Relaxed structures: amorphous SiO2/HfO2 with an oxide layer of 50% Ca and 50% Ge

Each slab has the added oxide between SiO2 below and HfO2 above. Learned potentials melted, quenched and relaxed it. DFT then relaxed only its middle, for up to 12 steps.

A slab (Ca4Ge4Hf24O108Si24), relaxed in r2SCAN:
164
Lattice="10.5 0 0 0 10.5 0 0 0 29" pbc="T T F"
O 7.79 6.24 5.35
O 10.41 6.859 5.34
O 4.939 6.402 5.402
O 6.233 4.165 5.575
O 9.533 4.225 5.68
O 2.525 7.428 5.725
O 0.733 9.463 5.711
O 2.498 0.951 5.89
Si 6.339 5.727 5.905
Si 9.263 5.832 5.932
O 10.414 1.648 5.996
O 7.831 2.153 5.972
O 5.089 1.95 6.134
Si 0.988 7.881 6.06
Si 1.001 0.464 6.338
Si 6.422 2.822 6.442
Si 9.294 2.764 6.406
Si 3.802 6.824 6.517
Si 3.625 1.691 6.801
O 2.949 3.075 7.288
O 3.467 5.588 7.55
O 6.349 5.993 7.512
O 4.55 7.909 7.482
O 9.305 6.053 7.557
O 0.857 7.606 7.663
O 0.977 0.293 7.943
O 1.061 4.887 7.899
O 3.947 0.714 8.035
O 9.174 3.035 8.029
O 6.599 3.22 8.029
O 7.126 8.416 7.987
Si 2.572 4.368 8.162
Si 5.906 7.375 8.217
Si 0.24 6.236 8.292
O 9.079 9.995 8.675
O 6.504 0.295 8.78
Si 7.905 3.385 9.007
Si 7.565 9.588 9.005
Si 0.059 10.352 9.202
Si 5.016 0.762 9.264
O 7.998 4.883 9.665
O 2.735 3.975 9.757
O 5.598 7.273 9.804
O 0.118 6.276 9.886
O 5.192 2.205 10.041
O 0.748 9.118 10.014
O 10.314 1.041 10.244
O 7.739 2.368 10.265
O 4.402 10.176 10.274
O 7.434 9.042 10.533
Si 6.374 2.629 11.13
Si 6.364 7.939 11.081
Si 7.811 5.279 11.229
Si 2.357 3.608 11.334
Si 0.284 5.971 11.463
O 1.442 2.313 11.594
Si 1.155 8.887 11.569
O 7.23 6.71 11.684
Si 0.227 1.251 11.802
O 6.779 4.128 11.781
O 1.495 4.948 11.799
O 2.753 8.739 11.752
Si 4.082 9.66 11.767
O 9.332 5.261 11.933
O 0.525 7.457 12.118
O 5.357 8.682 12.112
O 3.683 3.203 12.223
O 5.956 1.807 12.427
O 0.665 10.228 12.36
O 3.815 0.441 12.718
O 9.587 1.737 12.778
Si 4.417 1.935 13.047
Ca 8.901 3.6 13.827
O 4.878 6.912 14.202
Ca 9.058 0.408 14.608
O 4.519 2.197 14.602
O 7.619 2.075 14.845
O 0.295 3.846 14.817
Ge 4.599 5.55 15.209
O 9.723 8.553 15.175
O 6.028 4.554 15.3
O 6.999 9.466 15.472
O 2.972 5.178 15.631
Ca 1.457 7.722 15.683
Hf 5.254 8.251 15.702
O 3.461 8.933 15.661
Hf 6.113 2.587 15.875
Ge 8.243 8.257 15.992
O 0.093 1.264 16.091
O 7.192 6.882 16.07
Ge 0.475 2.979 16.27
O 4.852 6.441 16.881
O 5.454 1.262 17.322
O 1.866 3.335 17.421
O 7.333 3.423 17.35
O 9.806 3.747 17.4
O 1.123 8.844 17.537
Ca 3.431 10.432 17.496
Hf 6.672 5.326 17.6
O 1.165 6.041 17.638
O 8.496 0.981 17.663
O 4.866 4.006 17.658
O 8.475 8.88 17.678
O 5.325 9.03 17.663
Hf 3.084 5.045 17.768
Hf 10.349 0.062 18.025
O 8.629 5.985 18.021
O 1.621 0.804 18.119
Hf 6.852 10.484 18.129
Ge 10.221 5.282 18.388
Hf 8.509 2.706 19.034
O 3.266 6.722 18.982
O 6.543 6.751 19.114
Hf 5.168 2.676 19.219
Hf 1.479 7.875 19.216
Hf 1.751 2.37 19.312
Hf 4.875 7.927 19.299
O 3.589 1.532 19.409
O 10.215 1.594 19.407
Hf 8.451 7.672 19.351
O 6.818 1.477 19.512
O 3.12 4.07 19.62
O 10.289 6.745 19.608
O 6.807 4.119 19.662
O 10.22 4.117 19.727
O 3.224 9.164 19.651
O 6.816 9.231 19.739
O 10.209 9.28 19.685
O 1.508 2.908 21.34
O 5.006 2.907 21.34
O 8.507 2.907 21.341
O 1.505 8.157 21.341
O 5.007 8.157 21.343
O 8.507 8.157 21.343
O 1.508 0.182 21.536
O 5.01 0.182 21.536
O 8.507 0.181 21.541
O 1.51 5.433 21.533
O 5.007 5.432 21.537
O 8.508 5.431 21.54
Hf 3.258 4.318 21.825
Hf 6.756 4.319 21.825
Hf 10.259 4.319 21.824
Hf 3.257 9.569 21.825
Hf 6.757 9.568 21.83
Hf 10.258 9.568 21.828
Hf 1.509 1.655 22.923
Hf 5.008 1.653 22.924
Hf 8.508 1.653 22.925
Hf 1.509 6.902 22.923
Hf 5.007 6.903 22.926
Hf 8.509 6.903 22.926
O 3.259 0.506 23.35
O 3.257 2.946 23.296
O 6.754 2.945 23.296
O 10.258 2.945 23.294
O 6.756 5.756 23.35
O 10.261 5.753 23.349
O 3.254 8.196 23.295
O 6.757 8.195 23.301
O 10.258 8.193 23.298
O 6.757 0.506 23.355
O 10.258 0.506 23.35
O 3.258 5.755 23.352

A slab (Ca4Ge4Hf24O108Si24), relaxed in r2SCAN:
164
Lattice="10.5 0 0 0 10.5 0 0 0 29" pbc="T T F"
O 7.074 5.351 5.486
O 8.519 3.264 5.557
O 4.987 6.878 5.646
O 9.658 9.838 5.677
O 0.181 1.954 5.825
O 0.359 4.674 5.838
O 10.15 7.222 5.848
O 5.812 2.971 5.924
O 2.232 6.563 5.916
O 7.643 7.976 5.926
O 3.707 4.437 5.96
Si 6.57 6.749 6.136
Si 9.993 3.36 6.248
Si 7.146 3.866 6.154
Si 3.713 6.039 6.309
Si 0.732 6.16 6.417
Si 9.18 8.419 6.353
Si 0.029 0.477 6.477
O 3.584 1.677 6.569
Si 4.358 3.107 6.658
O 1.559 10.446 6.685
Si 2.772 0.63 7.527
O 6.54 6.491 7.724
O 7.267 3.893 7.779
O 9.779 0.637 7.921
O 9.819 3.483 7.86
O 3.912 6.239 7.912
O 0.684 6.24 8.047
O 9.44 8.628 7.972
O 3.672 9.899 8.129
O 4.418 3.445 8.228
Si 8.556 4.02 8.734
Si 5.299 6.483 8.736
O 2.139 1.494 8.755
Si 9.726 9.904 8.998
O 8.817 5.601 9.057
Si 10.317 6.14 9.43
O 5.125 7.899 9.452
Si 4.371 9.335 9.478
Si 4.87 3.761 9.742
O 5.402 5.306 9.849
O 8.368 10.098 9.863
O 0.558 10.167 9.911
O 5.622 10.271 9.944
Si 1.396 1.059 10.135
O 8.635 3.316 10.187
O 6.004 2.793 10.359
O 0.343 4.84 10.414
O 10.364 7.366 10.414
O 3.056 9.162 10.401
O 0.366 2.173 10.615
O 3.619 3.658 10.803
Si 7.038 10.08 10.754
Si 10.065 3.496 10.978
O 2.575 1.173 11.266
O 7.112 8.629 11.543
O 7.052 0.816 11.807
Si 6.263 2.235 11.888
Si 3.282 2.462 11.939
Ge 2.904 8.602 12.035
O 2.507 6.94 12.239
Ca 0.261 6.369 12.326
O 4.754 2.026 12.485
O 9.912 3.706 12.559
O 4.551 8.963 12.564
Ge 5.985 8.016 12.692
Ca 3.746 5.222 12.806
O 7.049 3.256 12.852
O 1.762 9.635 12.904
O 2.499 3.275 13.071
O 5.701 6.379 13.232
O 9.05 5.849 13.776
Hf 8.537 3.799 14.067
O 6.588 8.434 14.334
O 9.439 1.801 14.417
Si 1.942 9.799 14.516
O 5.204 0.342 14.736
O 2.703 0.71 14.94
Ca 1.181 2.603 14.858
O 1.11 6.575 14.915
O 2.977 8.578 14.859
O 3.779 6.114 15.087
O 0.592 9.715 15.334
Hf 5.747 6.609 15.402
Si 6.113 9.652 15.352
O 7.245 5.293 15.471
Si 2.526 7.112 15.468
Si 4.128 1.204 15.639
Hf 9.692 6.232 15.572
Ge 8.465 1.259 15.741
O 10.111 4.147 15.678
O 7.513 2.756 15.789
O 7.458 10.34 15.823
O 3.993 2.784 15.876
O 9.296 7.993 16.357
O 5.378 8.564 16.383
O 2.501 7.531 17.02
O 4.514 0.505 17.113
O 9.372 0.623 17.151
O 1.3 2.238 17.167
Hf 7.213 4.223 17.344
O 5.418 5.6 17.257
Hf 10.477 9.345 17.274
O 8.974 5.494 17.434
O 1.981 4.773 17.483
Hf 3.799 3.969 17.691
Hf 3.747 9.077 17.748
O 1.919 9.983 17.685
Hf 0.134 3.868 17.857
O 5.758 2.974 18.026
O 8.645 3.044 18.134
O 10.439 7.872 18.706
Hf 1.78 1.22 18.852
Ca 1.917 6.538 18.937
O 7.027 7.48 18.894
Hf 5.257 1.306 18.991
O 3.447 2.457 18.963
Hf 8.889 6.706 19.042
O 4.295 7.686 18.972
Hf 9.013 1.342 19.083
Ge 5.562 6.394 19.158
O 7.114 0.508 19.291
O 0.02 10.447 19.344
O 0.248 2.493 19.404
O 7.014 5.069 19.382
O 4.044 5.161 19.38
O 3.761 10.372 19.434
O 0.013 5.206 19.45
O 1.907 1.106 21.097
O 5.412 1.103 21.096
O 8.909 1.106 21.1
O 1.906 6.357 21.099
O 5.411 6.354 21.094
O 8.912 6.354 21.094
O 1.91 3.828 21.293
O 5.41 3.826 21.287
O 8.911 3.826 21.296
O 1.909 9.079 21.296
O 5.411 9.075 21.29
O 8.909 9.078 21.291
Hf 0.16 4.943 21.582
Hf 3.66 4.942 21.578
Hf 7.161 4.941 21.576
Hf 0.158 10.193 21.582
Hf 3.66 10.191 21.579
Hf 7.16 10.193 21.581
Hf 1.91 2.355 22.682
Hf 5.41 2.356 22.68
Hf 8.909 2.355 22.686
Hf 1.909 7.605 22.684
Hf 5.41 7.604 22.68
Hf 8.909 7.604 22.68
O 7.161 6.31 23.05
O 0.159 1.06 23.057
O 3.659 1.059 23.051
O 7.16 1.06 23.056
O 0.16 3.503 23.11
O 3.661 3.501 23.105
O 7.156 3.503 23.107
O 0.158 6.31 23.057
O 3.662 6.308 23.052
O 3.661 8.75 23.106
O 0.157 8.753 23.108
O 7.158 8.752 23.107

A slab (Ca4Ge4Hf24O108Si24), relaxed in r2SCAN:
164
Lattice="10.5 0 0 0 10.5 0 0 0 29" pbc="T T F"
O 1.726 0.815 5.339
O 8.563 4.352 5.393
O 4.494 1.259 5.538
O 8.873 7.211 5.472
O 9.904 9.843 5.46
O 7.326 1.817 5.663
O 9.898 2.016 5.697
O 2.766 3.223 5.72
O 5.592 3.574 5.944
Si 0.227 0.651 6.001
Si 2.967 1.622 6.031
Si 8.208 5.837 6.049
O 6.58 5.995 6.002
Si 8.563 2.838 6.078
Si 5.797 2.002 6.206
O 1.761 5.754 6.225
Si 9.53 8.482 6.288
Si 2.728 4.519 6.674
Si 5.654 4.928 6.81
O 0.451 7.987 6.842
O 4.114 5.325 6.935
Si 1.43 6.865 7.376
O 8.553 8.902 7.501
O 0.432 0.506 7.617
O 2.876 1.287 7.626
O 8.64 5.703 7.62
O 8.455 3.114 7.692
O 5.712 1.647 7.777
O 2.737 7.598 8.006
O 2.188 3.916 8.089
O 6.353 4.644 8.256
Si 7.969 4.474 8.466
Si 1.719 0.686 8.601
O 0.811 6.047 8.628
O 6.681 10.021 8.919
Si 8.082 9.222 8.999
Si 6.216 1.064 9.223
Si 1.488 4.737 9.293
O 2.012 9.747 9.303
Si 2.994 8.414 9.401
O 1.439 1.747 9.806
O 9.204 10.13 9.796
O 7.435 1.94 9.924
O 8.09 7.818 9.85
O 4.397 8.82 9.934
O 8.176 4.674 9.996
O 0.292 4.164 10.236
O 2.814 4.979 10.188
O 5.099 1.148 10.409
O 2.451 7.469 10.792
Si 9.418 4.561 10.994
Si 3.129 6.074 11.314
Si 1.574 1.454 11.396
Si 8.566 7.433 11.36
Si 9.493 10.227 11.393
Si 7.759 2.122 11.523
O 9.486 6.083 11.57
O 4.721 6.207 11.6
O 3.065 0.958 11.705
O 0.423 0.39 11.766
Si 4.714 1.61 11.944
O 8.89 3.286 11.875
O 9.365 8.714 11.981
O 8.369 0.702 12.054
Ca 3.639 9.289 12.054
O 7.201 7.217 12.188
O 6.378 2.409 12.31
O 4.114 3.171 12.283
O 1.424 2.807 12.373
O 2.522 5.314 12.662
Si 5.724 6.836 12.704
Si 2.708 3.712 12.879
O 4.884 0.728 13.349
O 5.036 8.096 13.384
O 1.976 9.254 13.55
O 6.135 5.642 13.806
Ca 5.356 2.874 14.361
O 2.814 3.32 14.467
O 9.182 6.165 14.476
O 9.664 2.505 14.557
Ge 7.479 6.071 14.882
Ca 5.41 9.53 14.961
Hf 1.007 2.749 15.226
Ge 1.819 9.393 15.188
Ge 8.267 2.713 15.505
O 0.745 4.713 15.548
O 7.073 1.445 15.565
O 7.326 4.29 15.59
O 7.029 7.601 15.623
O 1.564 0.722 15.673
Ge 10.329 6.219 15.879
O 0.771 7.836 15.862
O 3.193 8.983 16.239
O 8.861 6.098 17.096
O 8.635 2.765 17.249
O 0.773 2.705 17.312
O 8.388 9.731 17.324
O 5.895 9.705 17.401
O 3.279 2.763 17.479
O 3.329 6.079 17.517
O 6.086 2.772 17.646
O 0.795 6.092 17.57
Hf 7.361 8.007 17.634
Hf 7.317 0.888 17.736
O 6.196 6.119 17.655
Hf 2.049 7.816 17.716
Hf 1.995 0.992 17.791
O 1.258 9.676 17.801
Hf 7.311 4.443 17.896
Hf 2.198 4.453 17.925
O 3.628 0.752 18.946
O 3.619 8.057 19.036
Ca 9.904 9.668 19.035
Hf 4.692 2.658 19.06
Hf 9.968 2.688 19.062
Hf 4.736 6.206 19.054
Hf 9.959 6.216 19.131
O 8.703 7.71 19.099
Hf 4.844 9.639 19.132
O 8.712 1.165 19.156
O 8.812 4.438 19.24
O 3.611 4.424 19.376
O 6.103 0.893 19.492
O 0.916 1.227 19.476
O 0.902 4.366 19.503
O 0.925 7.689 19.514
O 6.122 7.966 19.475
O 6.098 4.427 19.559
O 4.977 2.675 21.201
O 10.227 2.675 21.195
O 4.975 6.177 21.202
O 10.225 6.176 21.197
O 4.973 9.676 21.202
O 10.225 9.674 21.196
O 2.256 2.676 21.395
O 7.504 2.676 21.399
O 2.254 6.175 21.396
O 7.502 6.179 21.399
O 2.252 9.676 21.396
O 7.502 9.677 21.399
Hf 1.142 0.926 21.679
Hf 6.391 0.927 21.687
Hf 1.143 4.424 21.68
Hf 6.392 4.427 21.686
Hf 1.14 7.925 21.68
Hf 6.389 7.927 21.689
Hf 3.728 2.675 22.786
Hf 8.98 2.676 22.783
Hf 3.725 6.174 22.786
Hf 8.978 6.176 22.783
Hf 3.724 9.675 22.786
Hf 8.978 9.675 22.783
O 2.58 0.926 23.209
O 5.022 0.925 23.159
O 7.833 0.927 23.212
O 10.273 0.927 23.151
O 2.581 4.426 23.21
O 5.022 4.425 23.156
O 7.834 4.428 23.211
O 10.274 4.424 23.151
O 2.58 7.926 23.208
O 5.021 7.926 23.161
O 7.833 7.928 23.212
O 10.273 7.926 23.154

A slab (Ca4Ge4Hf24O108Si24), relaxed in r2SCAN:
164
Lattice="10.5 0 0 0 10.5 0 0 0 29" pbc="T T F"
O 9.453 1.031 5.406
O 2.692 1.472 5.419
O 0.976 9.902 5.398
O 3.265 4.152 5.641
O 9.105 8.671 5.605
O 3.424 9.337 5.591
O 4.354 6.725 5.664
O 8.498 3.562 5.788
Si 9.963 10.041 5.918
O 0.69 3.065 6.037
Si 2.359 10.477 6.013
O 5.934 4.643 6.076
O 8.193 6.123 6.132
Si 9.647 2.476 6.201
Si 2.338 2.895 6.169
Si 4.397 5.188 6.279
Si 4.208 8.184 6.411
Si 7.524 4.675 6.516
Si 8.807 7.499 6.738
O 5.645 8.907 6.69
O 9.979 10.101 7.54
O 2.252 0.192 7.645
O 10.143 7.243 7.601
O 2.799 2.696 7.725
O 9.347 2.107 7.764
O 3.961 5.355 7.848
O 3.351 7.867 7.764
O 7.769 8.031 7.845
O 7.481 0.161 7.892
Si 6.704 9.219 7.875
O 7.533 4.379 8.102
Si 9.003 0.622 8.321
O 10.128 4.531 8.326
Si 2.952 1.328 8.59
Si 10.464 6.117 8.632
Si 3.072 6.487 8.6
O 1.5 6.109 8.733
O 4.458 0.77 8.854
O 5.935 9.109 9.28
Si 7.119 4.176 9.691
O 9.289 0.371 9.85
O 2.189 1.626 10.013
Si 9.961 4.382 9.953
Si 4.97 10.19 9.983
O 9.863 6.03 10.148
O 3.656 6.65 10.069
O 6.231 2.919 10.167
O 6.567 5.557 10.335
O 8.558 3.779 10.478
O 0.689 3.759 10.733
O 3.817 9.29 10.669
O 5.768 0.484 11.115
Si 3.808 7.758 11.221
Si 10.034 0.087 11.251
Si 1.443 2.379 11.269
O 0.826 9.603 11.285
Si 5.999 2.044 11.577
O 0.041 1.577 11.673
Si 6.485 6.333 11.777
O 5.239 7.372 11.9
O 7.887 7.118 11.976
O 2.502 7.669 12.151
O 8.942 10.131 12.283
O 7.387 1.831 12.439
O 4.896 2.562 12.539
Si 1.241 8.622 12.549
O 2.119 2.662 12.633
O 10.446 7.666 12.747
Ca 9.115 3.106 12.77
O 6.363 5.218 12.948
Si 8.918 7.448 13.184
Hf 7.7 0.212 13.746
O 1.643 9.408 13.883
O 9.04 6.08 14.139
O 8.246 8.657 14.067
Ca 3.547 2.352 14.175
Si 6.019 5.097 14.547
O 8.749 1.653 14.673
O 4.409 4.655 14.713
O 6.99 3.811 14.974
O 1.582 4.967 15.015
O 6.368 0.107 15.214
O 6.24 6.448 15.357
O 3.147 7.355 15.413
Ge 3.117 5.636 15.519
O 3.659 0.342 15.592
Hf 10.308 5.646 15.64
Hf 2.323 9.295 15.76
Ge 8.113 2.798 15.856
Ca 7.899 7.797 15.979
O 0.087 7.509 16.07
O 9.625 3.674 16.211
O 0.809 0.087 16.325
Hf 5.191 0.106 16.864
O 3.529 5.264 17.211
O 7.392 2.104 17.27
O 8.85 6.117 17.304
O 3.999 9.02 17.258
Ca 5.152 7.05 17.355
O 6.652 8.974 17.496
O 4.782 2.146 17.65
O 1.914 2.251 17.584
O 6.311 5.013 17.745
O 0.871 5.369 17.724
O 1.556 8.748 17.793
Hf 0.327 3.357 18.01
Ge 0.384 10.469 17.99
Hf 0.024 7.324 18.157
Ge 5.393 3.661 18.316
O 9.538 9.275 18.25
O 9.893 1.457 18.383
O 4.067 0.187 19.15
Hf 3.042 1.922 19.142
O 9.122 3.796 19.122
Hf 2.638 5.481 19.082
Hf 7.918 5.497 19.068
Hf 3.043 8.921 19.146
Hf 8.088 1.953 19.185
O 3.847 7.088 19.213
Hf 7.735 8.797 19.178
O 3.989 3.833 19.388
O 1.45 0.173 19.483
O 9.09 7.138 19.549
O 7.105 0.207 19.601
O 6.634 3.424 19.631
O 6.611 7.114 19.587
O 1.453 3.649 19.676
O 1.365 7.065 19.678
O 2.614 1.896 21.284
O 7.864 1.895 21.286
O 2.613 5.39 21.282
O 7.863 5.392 21.287
O 2.612 8.895 21.28
O 7.861 8.893 21.285
O 0.086 1.899 21.48
O 5.335 1.891 21.474
O 0.084 5.394 21.478
O 5.335 5.388 21.479
O 0.084 8.895 21.48
O 5.334 8.889 21.476
Hf 1.2 0.146 21.766
Hf 6.451 0.141 21.767
Hf 1.203 3.646 21.768
Hf 6.453 3.64 21.767
Hf 1.198 7.144 21.764
Hf 6.449 7.14 21.768
Hf 3.868 1.889 22.868
Hf 9.116 1.895 22.871
Hf 3.864 5.387 22.868
Hf 9.116 5.392 22.871
Hf 3.862 8.889 22.865
Hf 9.113 8.893 22.87
O 2.57 0.141 23.239
O 7.819 0.143 23.242
O 2.572 3.644 23.244
O 7.821 3.643 23.244
O 2.568 7.145 23.235
O 7.818 7.146 23.242
O 5.011 0.14 23.289
O 10.261 0.145 23.292
O 5.014 3.636 23.293
O 10.264 3.646 23.297
O 5.009 7.138 23.291
O 10.26 7.142 23.293

A slab (Ca4Ge4Hf24O108Si24), relaxed in r2SCAN:
164
Lattice="10.5 0 0 0 10.5 0 0 0 29" pbc="T T F"
O 9.097 1.572 5.249
O 8.231 4.339 5.337
O 7.171 6.848 5.339
O 8.261 9.441 5.394
O 0.413 10.182 5.638
Si 9.341 0.075 5.9
Si 8.939 3.014 6.041
O 5.529 4.785 6.009
Si 7.1 5.345 6.019
Si 7.196 8.347 6.027
O 5.653 8.899 6.044
O 3.192 10.084 5.99
O 5.599 0.946 6.223
O 2.897 3.779 6.462
O 10.487 3.394 6.551
Si 4.717 10.113 6.61
Si 1.708 10.411 6.622
O 1.726 1.472 7.06
O 7.702 2.66 7.064
Si 1.526 3.075 7.125
Si 4.393 4.19 7.067
Si 6.295 1.896 7.361
O 9.164 0.213 7.517
O 7.541 5.536 7.579
O 7.702 8.119 7.556
O 5.116 2.912 7.763
O 1.435 9.415 7.878
O 4.487 10.1 8.219
O 4.138 5.215 8.3
Si 7.386 6.855 8.523
O 6.744 0.899 8.553
O 3.253 7.591 8.602
O 1.603 3.578 8.659
Si 8.28 0.438 8.838
O 5.848 6.997 9.021
Si 2.151 8.659 9.129
Si 4.327 6.527 9.194
O 8.448 6.775 9.703
O 8.104 9.557 9.694
Si 4.412 10.307 9.831
O 8.88 1.505 9.897
O 0.997 7.888 9.948
O 2.942 9.662 10.168
Si 1.733 3.785 10.256
O 4.494 1.31 10.382
O 3.31 3.638 10.529
O 1.207 5.293 10.523
O 5.559 9.435 10.591
O 4.146 6.362 10.777
O 5.925 3.534 10.9
Si 7.128 9.474 10.98
Si 4.498 2.748 11.129
Si 0.938 6.76 11.115
O 0.928 2.79 11.232
Si 8.43 6.785 11.313
Si 8.586 1.43 11.511
O 7.405 0.328 11.829
O 7.662 5.46 11.767
O 9.966 6.87 11.787
O 7.538 8.106 11.81
Si 7 4.011 12.049
O 8.15 2.873 12.076
O 9.913 0.926 12.242
O 2.107 7.111 12.191
Si 3.687 6.623 12.312
Si 0.781 1.79 12.541
O 4.305 2.648 12.737
O 2.007 0.861 12.8
O 3.75 5.21 13.083
O 4.43 7.8 13.098
O 6.198 4.223 13.428
Ca 2.654 9.416 13.371
Si 4.609 3.952 13.706
O 0.369 2.686 13.873
Ca 6.461 7.92 14.188
O 0.922 8.274 14.343
O 8.78 6.994 14.356
O 8.742 4.297 14.464
O 8.524 9.53 14.765
Ge 9.777 8.339 14.91
Ge 9.469 2.797 14.963
O 8.096 1.741 15.174
O 4.231 3.782 15.218
Ge 8.223 5.656 15.422
O 6.588 6.168 15.646
O 3.05 9.395 15.691
O 5.947 9.449 15.816
Ca 2.17 3.657 16.014
Hf 7.567 0.125 16.151
Hf 1.885 7.752 16.223
O 1.483 5.842 16.287
O 10.375 2.687 16.45
O 10.365 8.403 16.584
O 9.176 5.617 16.83
Hf 4.393 9.549 17.13
Ca 5.093 5.478 17.239
O 3.766 7.563 17.359
O 3.639 0.88 17.7
O 8.707 10.231 17.711
O 6.289 0.614 17.841
O 3.819 3.735 17.846
O 6.502 3.766 17.996
O 1.336 3.997 18.118
Hf 0.176 5.757 18.093
O 1.334 7.638 18.218
O 0.868 0.502 18.261
Hf 5.079 2.275 18.398
Hf 0.016 2.431 18.455
Hf 10.354 9.184 18.604
O 9.553 4.295 19.037
O 9.327 7.248 18.955
O 3.775 9.344 19.234
O 8.799 1.972 19.309
Hf 7.644 0.325 19.483
Hf 2.551 0.528 19.51
Hf 7.707 3.907 19.536
O 3.924 5.804 19.534
Hf 2.765 4.115 19.575
Hf 2.886 7.493 19.55
O 3.794 2.228 19.928
O 7.074 5.927 19.93
Ge 7.895 7.606 19.898
O 6.622 8.901 19.859
O 1.366 5.791 20.005
O 6.455 2.163 20.058
O 1.283 2.294 20.06
O 1.354 9.271 20.097
O 9.041 9.411 20.083
O 2.52 0.496 21.69
O 7.772 0.503 21.697
O 2.522 4 21.691
O 7.772 3.994 21.697
O 2.521 7.498 21.695
O 7.771 7.498 21.696
O 5.244 0.499 21.886
O 10.493 0.497 21.886
O 5.244 3.997 21.889
O 10.494 3.999 21.888
O 5.245 7.497 21.89
O 10.493 7.498 21.889
Hf 1.108 2.248 22.172
Hf 6.361 2.248 22.182
Hf 1.109 5.749 22.177
Hf 6.358 5.747 22.179
Hf 1.109 9.248 22.176
Hf 6.359 9.249 22.177
Hf 3.772 0.496 23.275
Hf 9.024 0.498 23.28
Hf 3.772 3.996 23.278
Hf 9.024 3.997 23.281
Hf 3.773 7.496 23.279
Hf 9.023 7.497 23.28
O 2.478 2.249 23.645
O 4.919 2.245 23.704
O 10.172 2.247 23.701
O 7.729 2.251 23.66
O 2.478 5.748 23.652
O 4.92 5.746 23.704
O 7.729 5.749 23.652
O 10.171 5.748 23.703
O 4.919 9.247 23.701
O 10.171 9.248 23.703
O 2.478 9.252 23.65
O 7.729 9.252 23.65

A slab (Ca4Ge4Hf24O108Si24), relaxed in r2SCAN:
164
Lattice="10.5 0 0 0 10.5 0 0 0 29" pbc="T T F"
O 8.393 4.509 5.276
O 8.244 7.063 5.266
O 7.973 9.884 5.35
O 0.347 5.81 5.487
O 7.394 2.097 5.618
O 5.726 4.216 5.751
O 3.001 4.612 5.78
Si 9.213 5.822 5.802
O 9.852 1.128 5.954
Si 8.248 0.815 6.126
Si 7.237 3.66 6.054
Si 8.273 8.459 6.107
O 0.649 3.451 6.197
Si 1.443 4.853 6.29
O 4.195 2.248 6.387
Si 4.308 3.884 6.474
O 9.821 8.393 6.544
Si 0.405 1.994 6.834
O 1.873 1.411 7.085
O 9.158 5.789 7.429
O 1.326 9.439 7.354
Si 3.43 1.327 7.474
O 7.431 8.527 7.523
O 3.8 10.243 7.579
O 7.784 0.582 7.68
O 7.485 3.846 7.667
O 1.698 5.361 7.821
Si 0.031 8.687 7.947
O 4.382 4.26 8.078
O 3.086 7.684 8.141
O 10.147 2.132 8.23
Si 2.68 9.255 8.202
Si 8.338 4.94 8.525
Si 7.905 9.722 8.561
Si 1.965 6.646 8.76
O 0.535 7.417 8.817
O 3.798 1.893 8.947
O 9.495 9.501 8.891
O 1.812 3.42 9.228
Si 3.467 3.441 9.272
O 9.639 4.341 9.281
Si 0.232 3.17 9.418
O 7.441 5.569 9.731
O 2.462 9.614 9.759
O 7.249 9.82 9.992
O 2.51 6.187 10.206
O 3.854 3.74 10.805
Ca 8.954 0.817 10.907
O 0.007 2.85 11.027
O 6.488 3.386 11.006
O 0.365 0.014 11.111
Si 7.232 4.828 11.188
Si 1.674 9.67 11.204
O 0.448 5.468 11.494
Si 1.676 6.518 11.564
O 1.35 8.082 11.591
Ge 5.005 2.904 11.848
O 4.932 1.174 11.886
O 8.618 4.409 11.864
Ca 6.888 8.628 11.861
Si 10.186 4.154 12.037
O 6.562 5.783 12.312
O 2.725 10.261 12.302
O 8.157 10.259 12.714
Si 4.218 0.039 12.855
O 5.023 9.142 12.853
O 2.412 6.178 12.989
O 4.99 3.574 13.445
O 10.427 3.933 13.609
O 10.418 9.488 13.817
Si 9.205 0.069 13.876
O 9.751 1.577 13.907
O 10.497 6.635 14.107
Hf 6.473 4.795 14.163
O 7.471 2.942 14.317
Si 1.582 6.589 14.322
O 4.298 0.622 14.4
Ge 9.213 3.118 14.675
O 8.258 7.743 14.738
O 2.047 8.118 14.719
O 8.349 5.236 14.824
O 4.958 5.91 14.817
Ca 4.461 8.092 14.903
O 1.868 0.216 14.954
Si 1.011 9.383 14.988
Si 9.258 6.511 15.15
O 8.496 10.479 15.374
Ca 6.275 1.356 15.55
O 1.983 5.616 15.538
O 3.148 2.749 15.604
O 6.088 9.388 15.631
Ge 3.123 1.036 15.836
Hf 3.82 4.53 15.818
Ge 7.749 8.972 15.861
O 9.456 3.306 16.386
O 5.719 3.943 16.428
O 0.231 9.233 16.385
O 9.865 6.522 16.662
O 4.354 0.482 17.063
O 4.802 7.671 17.258
O 1.988 1.075 17.369
O 7.665 8.212 17.43
O 7.041 0.422 17.501
Hf 1.179 5.919 17.585
O 3.3 5.045 17.655
O 2.065 7.596 17.836
Hf 5.648 9.401 17.809
Hf 0.293 0.056 17.869
O 0.98 3.936 18.228
O 7.879 5.159 18.21
Hf 9.4 3.674 18.408
Hf 6.091 4.156 18.407
O 9.662 1.61 18.463
Hf 8.654 7.038 18.815
O 4.446 2.664 18.909
Hf 3.729 7.283 18.91
Hf 3.198 0.749 19.006
O 7.365 2.676 18.969
O 10.221 5.82 19.12
O 4 9.37 19.089
O 9.376 9.594 19.088
Hf 7.917 0.628 19.19
O 5.273 5.797 19.332
Hf 2.752 3.915 19.367
O 1.423 10.041 19.375
O 6.537 9.416 19.661
O 2.289 5.979 19.794
O 1.996 2.165 19.928
O 7.543 6.734 20.408
O 9.831 7.709 20.633
O 9.371 3.617 20.7
O 4.168 4.127 20.921
O 6.799 0.746 21.03
O 6.696 4.192 21.039
O 4.235 7.597 21.045
Hf 0.093 9.657 20.995
O 4.185 0.748 21.08
O 9.506 0.85 21.058
Hf 0.744 6.216 21.246
O 1.414 4.22 21.263
Hf 5.676 2.474 21.416
Hf 5.782 6.007 21.446
Hf 0.344 2.418 21.523
O 1.486 0.561 21.588
O 1.508 8.165 21.793
Hf 5.582 9.686 21.759
Hf 8.357 7.428 22.118
O 6.381 7.955 22.248
Hf 8.268 4.12 22.442
O 9.661 5.853 22.454
Hf 8.136 0.807 22.594
Hf 2.962 4.223 22.566
O 9.096 9.328 22.557
Hf 3.061 0.943 22.727
Hf 3.202 7.569 22.703
O 7.029 2.559 22.924
O 7.23 5.794 22.944
O 4.309 2.544 22.956
O 4.387 5.835 22.965
O 1.932 5.978 23.007
O 9.505 2.477 23.076
O 1.831 2.553 23.128
O 3.763 9.524 23.151
O 6.519 10.364 23.334
